Relaxed structures: Mn3FeP2

One point defect at a time was put into Mn3FeP2: P vacancy (site 1 of 2); Fe-on-P antisite (site 2 of 2); Mn vacancy (15-fold site). The perfect cell has 24 atoms. Its lattice was held, and the atoms relaxed.

Mn3FeP2 (Pmc21), spin-polarized, relaxed in PBEsol:
{"group": "Pmc2_1", "cell": {"a": 3.564, "b": 6.461, "c": 5.643}, "sites": [["Fe", "2b", 0.5, 0.1863, 0.664], ["Mn", "2a", 0, 0.0794, 0.9942], ["Mn", "2a", 0, 0.3111, 0.3726], ["Mn", "2b", 0.5, 0.4246, 0.0434], ["P", "2a", 0, 0.367, 0.7576], ["P", "2b", 0.5, 0.1265, 0.2836]]}

A neutral P vacancy (site 1 of 2) in Mn3FeP2 (Pmc21), 24-atom cell, spin-polarized, relaxed in PBEsol (doubtful):
23
Lattice="3.5645 0 5.643 3.5645 0 -5.643 3.5645 6.4609 0" pbc="T T T"
Fe 5.332 1.309 -3.812
Mn 5.524 3.8 -2.963
Mn 7.129 6.062 -2.805
Mn 3.564 2.157 -2.361
P 1.824 0.88 -1.66
P 5.305 0.88 -1.66
P 3.564 4.198 -1.549
P 7.129 4.062 -1.211
Fe 5.369 5.324 -0.952
Fe 8.889 5.324 -0.952
Mn 1.936 2.783 -0.325
Mn 5.193 2.783 -0.325
Mn 3.564 0.511 0.017
Mn 7.129 0.574 0.133
Mn 3.564 4.563 0.696
Mn 7.129 3.12 1.142
P 5.437 5.625 1.213
P 8.821 5.625 1.213
P 3.564 2.47 1.403
Fe 5.362 1.309 1.831
Mn 5.17 3.8 2.68
Mn 7.129 6.002 2.688
Mn 3.564 1.997 3.588

A neutral Fe-on-P antisite (site 2 of 2) in Mn3FeP2 (Pmc21), 24-atom cell, spin-polarized, relaxed in PBEsol:
24
Lattice="3.5645 0 5.643 3.5645 0 -5.643 3.5645 6.4609 0" pbc="T T T"
Fe 5.347 1.219 -3.707
Mn 5.347 3.719 -3.07
Mn 7.148 5.98 -2.778
Mn 3.588 1.978 -2.099
P 1.782 0.807 -1.619
Fe 5.347 0.791 -1.541
P 3.571 4.078 -1.445
P 7.123 4.078 -1.445
Fe 8.911 5.223 -0.932
Fe 5.347 5.25 -0.914
Mn 1.782 2.733 -0.286
Mn 5.347 2.724 -0.293
Mn 3.551 0.514 0.031
Mn 7.142 0.514 0.031
Mn 3.565 4.457 0.726
Mn 7.128 4.457 0.726
P 5.347 5.651 1.244
P 8.911 5.659 1.205
P 3.566 2.394 1.357
P 7.128 2.394 1.357
Fe 5.347 1.222 1.873
Mn 5.347 3.728 2.569
Mn 7.11 5.98 2.865
Mn 3.541 1.978 3.544

A neutral Mn vacancy (15-fold site) in Mn3FeP2 (Pmc21), 24-atom cell, spin-polarized, relaxed in PBEsol:
23
Lattice="3.5645 0 5.643 3.5645 0 -5.643 3.5645 6.4609 0" pbc="T T T"
Fe 5.347 1.215 -3.767
Mn 5.347 3.692 -3.085
Mn 7.161 5.982 -2.768
Mn 3.539 1.988 -2.138
P 1.782 0.813 -1.567
P 5.347 0.91 -1.556
P 3.588 4.026 -1.393
P 7.106 4.026 -1.393
Fe 5.347 5.247 -0.983
Fe 8.911 5.257 -0.95
Mn 1.782 2.764 -0.22
Mn 3.566 0.489 0.017
Mn 7.128 0.489 0.017
Mn 3.528 4.487 0.742
Mn 7.165 4.487 0.742
P 5.347 5.627 1.177
P 8.911 5.663 1.204
P 3.61 2.391 1.334
P 7.084 2.391 1.334
Fe 5.347 1.188 1.932
Mn 5.347 3.689 2.582
Mn 7.097 5.982 2.875
Mn 3.59 1.988 3.505
